Relaxed structures from a DFT study of Ru on Co's site in Co (P63/mmc)

They can include metastable forms and reference structures, such as a clean host or a free molecule. Learned potentials proposed many of the starting structures, and made any amorphous part.

A periodic cell (Co95Ru, net moment 161.3 μB), relaxed in RPBE:
96
Lattice="10.0649 0 0 -5.0325 8.7165 0 0 0 12.2159" pbc="T T T"
Co 2.557 1.449 1.013
Co 7.515 1.449 1.013
Ru 0.004 1.454 1.013
Co 5.036 1.454 1.013
Co 3.782 3.635 1.013
Co 6.29 3.635 1.013
Co -1.269 3.668 1.013
Co 1.276 3.668 1.013
Co -2.512 5.813 1.013
Co 0.004 5.819 1.013
Co 2.519 5.813 1.013
Co 5.036 5.808 1.013
Co -3.748 7.961 1.013
Co -1.249 7.988 1.013
Co 1.256 7.988 1.013
Co 3.755 7.961 1.013
Co 2.518 2.906 3.044
Co 5.036 2.906 3.05
Co 7.554 2.906 3.045
Co 3.778 5.086 3.049
Co 6.295 5.086 3.05
Co 5.036 7.267 3.045
Co 1.277 0.719 3.081
Co 3.782 0.726 3.054
Co 6.29 0.726 3.054
Co 8.795 0.718 3.081
Co 0.004 2.925 3.081
Co -1.256 5.09 3.054
Co 1.263 5.09 3.054
Co -2.509 7.262 3.054
Co 0.004 7.265 3.054
Co 2.516 7.262 3.054
Co 0.004 1.454 5.086
Co 2.524 1.457 5.093
Co 5.036 1.455 5.088
Co 7.549 1.457 5.093
Co -1.259 3.635 5.093
Co 1.266 3.635 5.093
Co 3.779 3.634 5.083
Co 6.293 3.634 5.083
Co -2.513 5.812 5.088
Co 0.004 5.812 5.089
Co 2.521 5.812 5.088
Co 5.036 5.811 5.083
Co -3.771 7.987 5.093
Co -1.255 7.992 5.089
Co 1.262 7.992 5.089
Co 3.778 7.987 5.093
Co 1.264 0.726 7.12
Co 3.78 0.726 7.12
Co 6.292 0.726 7.121
Co 8.808 0.726 7.121
Co 0.004 2.909 7.121
Co 2.522 2.908 7.12
Co 5.036 2.908 7.12
Co 7.551 2.908 7.121
Co -1.254 5.089 7.121
Co 1.261 5.089 7.121
Co 3.779 5.085 7.12
Co 6.293 5.085 7.121
Co -2.51 7.264 7.121
Co 0.004 7.265 7.12
Co 2.517 7.264 7.121
Co 5.036 7.263 7.121
Co 2.524 1.457 9.149
Co 7.549 1.457 9.148
Co -1.259 3.635 9.148
Co 1.266 3.635 9.148
Co -3.771 7.987 9.148
Co 3.779 7.987 9.149
Co 0.004 1.454 9.155
Co 5.036 1.455 9.154
Co 3.779 3.634 9.159
Co 6.293 3.634 9.159
Co -2.513 5.812 9.153
Co 0.004 5.812 9.153
Co 2.521 5.812 9.154
Co 5.036 5.811 9.159
Co -1.255 7.992 9.153
Co 1.262 7.992 9.153
Co 1.277 0.719 11.16
Co 3.782 0.726 11.187
Co 6.29 0.726 11.187
Co 8.795 0.719 11.161
Co 0.004 2.925 11.161
Co 2.518 2.906 11.196
Co 5.036 2.906 11.191
Co 7.554 2.906 11.197
Co -1.256 5.09 11.188
Co 1.263 5.09 11.187
Co 3.778 5.086 11.191
Co 6.295 5.086 11.192
Co -2.509 7.262 11.188
Co 0.004 7.265 11.187
Co 2.517 7.262 11.188
Co 5.036 7.267 11.197

A periodic cell (Co95Ru, net moment 156.3 μB), relaxed in RPBE:
96
Lattice="10.0649 0 0 -5.0325 8.7165 0 0 0 12.2159" pbc="T T T"
Co 2.551 1.449 1.018
Co 7.514 1.449 1.018
Ru 0 1.453 1.018
Co 5.032 1.452 1.018
Co 3.778 3.634 1.018
Co 6.287 3.634 1.018
Co -1.272 3.664 1.018
Co 1.272 3.664 1.018
Co -2.516 5.811 1.018
Co 0 5.816 1.018
Co 2.516 5.811 1.018
Co 5.032 5.807 1.018
Co -3.754 7.962 1.018
Co -1.253 7.987 1.018
Co 1.253 7.987 1.018
Co 3.754 7.962 1.018
Co 1.276 0.716 3.083
Co 3.779 0.725 3.058
Co 6.286 0.725 3.058
Co 8.789 0.716 3.083
Co 0 2.926 3.083
Co 2.514 2.904 3.051
Co 5.032 2.905 3.055
Co 7.55 2.904 3.051
Co -1.259 5.089 3.058
Co 1.259 5.089 3.058
Co 3.774 5.085 3.055
Co 6.291 5.085 3.055
Co -2.513 7.261 3.058
Co 0 7.264 3.059
Co 2.513 7.261 3.058
Co 5.032 7.266 3.051
Co 0 1.453 5.091
Co 2.52 1.456 5.098
Co 5.032 1.454 5.093
Co 7.545 1.456 5.098
Co -1.263 3.634 5.098
Co 1.262 3.634 5.098
Co 3.776 3.633 5.088
Co 6.289 3.633 5.088
Co -2.517 5.811 5.093
Co 0 5.81 5.093
Co 2.517 5.811 5.093
Co 5.032 5.81 5.088
Co -3.775 7.985 5.098
Co -1.259 7.991 5.093
Co 1.259 7.991 5.093
Co 3.775 7.985 5.098
Co 1.26 0.725 7.126
Co 3.776 0.724 7.126
Co 6.289 0.724 7.126
Co 8.805 0.725 7.126
Co 0 2.908 7.126
Co 2.518 2.906 7.126
Co 5.032 2.906 7.126
Co 7.547 2.906 7.126
Co -1.257 5.087 7.126
Co 1.257 5.087 7.126
Co 3.775 5.084 7.126
Co 6.29 5.084 7.126
Co -2.514 7.263 7.126
Co 0 7.264 7.126
Co 2.514 7.263 7.126
Co 5.032 7.262 7.126
Co 0 1.453 9.161
Co 2.52 1.456 9.154
Co 5.032 1.454 9.159
Co 7.545 1.456 9.154
Co -1.263 3.634 9.154
Co 1.262 3.634 9.154
Co 3.776 3.633 9.164
Co 6.289 3.633 9.164
Co -2.517 5.811 9.159
Co 0 5.81 9.158
Co 2.517 5.811 9.159
Co 5.032 5.81 9.164
Co -3.775 7.985 9.154
Co -1.259 7.991 9.158
Co 1.259 7.991 9.158
Co 3.775 7.985 9.154
Co 1.276 0.716 11.168
Co 3.779 0.725 11.194
Co 6.286 0.725 11.194
Co 8.789 0.716 11.168
Co 0 2.926 11.168
Co 2.514 2.904 11.201
Co 5.032 2.905 11.197
Co 7.55 2.904 11.201
Co -1.259 5.089 11.194
Co 1.259 5.089 11.194
Co 3.774 5.085 11.197
Co 6.291 5.085 11.197
Co -2.513 7.261 11.194
Co 0 7.264 11.193
Co 2.513 7.261 11.194
Co 5.032 7.266 11.201

A periodic cell (Co95Ru, net moment 148.7 μB), relaxed in PBEsol:
96
Lattice="9.825 0 0 -4.9125 8.5087 0 0 0 11.9028" pbc="T T T"
Ru 0 1.418 0.992
Co 2.489 1.415 0.992
Co 4.912 1.417 0.992
Co 7.336 1.415 0.992
Co 3.688 3.547 0.992
Co 6.137 3.547 0.992
Co -1.241 3.575 0.992
Co 1.241 3.575 0.992
Co -2.455 5.673 0.992
Co 0 5.677 0.992
Co 2.455 5.673 0.992
Co 4.912 5.669 0.992
Co -3.665 7.773 0.992
Co -1.224 7.797 0.992
Co 1.224 7.797 0.992
Co 3.665 7.773 0.992
Co 1.246 0.699 2.999
Co 3.689 0.708 2.98
Co 6.136 0.708 2.98
Co 8.579 0.699 2.999
Co 2.456 2.836 2.974
Co 4.912 2.836 2.977
Co 7.369 2.836 2.974
Co 0 2.857 2.999
Co -1.23 4.968 2.98
Co 1.23 4.968 2.98
Co 3.684 4.964 2.977
Co 6.141 4.964 2.977
Co -2.453 7.087 2.98
Co 0 7.091 2.98
Co 2.453 7.087 2.98
Co 4.912 7.091 2.974
Co 0 1.418 4.961
Co 2.459 1.421 4.965
Co 4.912 1.418 4.962
Co 7.366 1.421 4.965
Co -1.232 3.546 4.965
Co 1.232 3.546 4.965
Co 3.686 3.546 4.958
Co 6.139 3.546 4.958
Co -2.456 5.672 4.962
Co 0 5.672 4.962
Co 2.456 5.672 4.962
Co 4.912 5.671 4.958
Co -3.685 7.796 4.965
Co -1.229 7.8 4.962
Co 1.229 7.8 4.962
Co 3.685 7.796 4.965
Co 1.23 0.708 6.943
Co 3.685 0.708 6.943
Co 6.14 0.708 6.943
Co 8.595 0.708 6.943
Co 0 2.838 6.943
Co 2.457 2.837 6.943
Co 4.912 2.837 6.943
Co 7.368 2.837 6.943
Co -1.227 4.965 6.943
Co 1.227 4.965 6.943
Co 3.685 4.963 6.943
Co 6.14 4.963 6.943
Co -2.455 7.091 6.943
Co 0 7.091 6.943
Co 2.455 7.091 6.943
Co 4.912 7.089 6.943
Co 0 1.418 8.925
Co 2.459 1.421 8.922
Co 4.912 1.418 8.924
Co 7.366 1.421 8.922
Co -1.232 3.546 8.922
Co 1.232 3.546 8.922
Co 3.686 3.546 8.928
Co 6.139 3.546 8.928
Co -2.456 5.672 8.924
Co 0 5.672 8.924
Co 2.456 5.672 8.924
Co 4.912 5.671 8.928
Co -3.685 7.796 8.922
Co -1.229 7.8 8.924
Co 1.229 7.8 8.924
Co 3.685 7.796 8.922
Co 1.246 0.699 10.888
Co 3.689 0.708 10.907
Co 6.136 0.708 10.907
Co 8.579 0.699 10.888
Co 2.456 2.836 10.913
Co 4.912 2.836 10.91
Co 7.369 2.836 10.913
Co 0 2.857 10.888
Co -1.23 4.968 10.907
Co 1.23 4.968 10.907
Co 3.684 4.964 10.91
Co 6.141 4.964 10.91
Co -2.453 7.087 10.907
Co 0 7.091 10.907
Co 2.453 7.087 10.907
Co 4.912 7.091 10.913
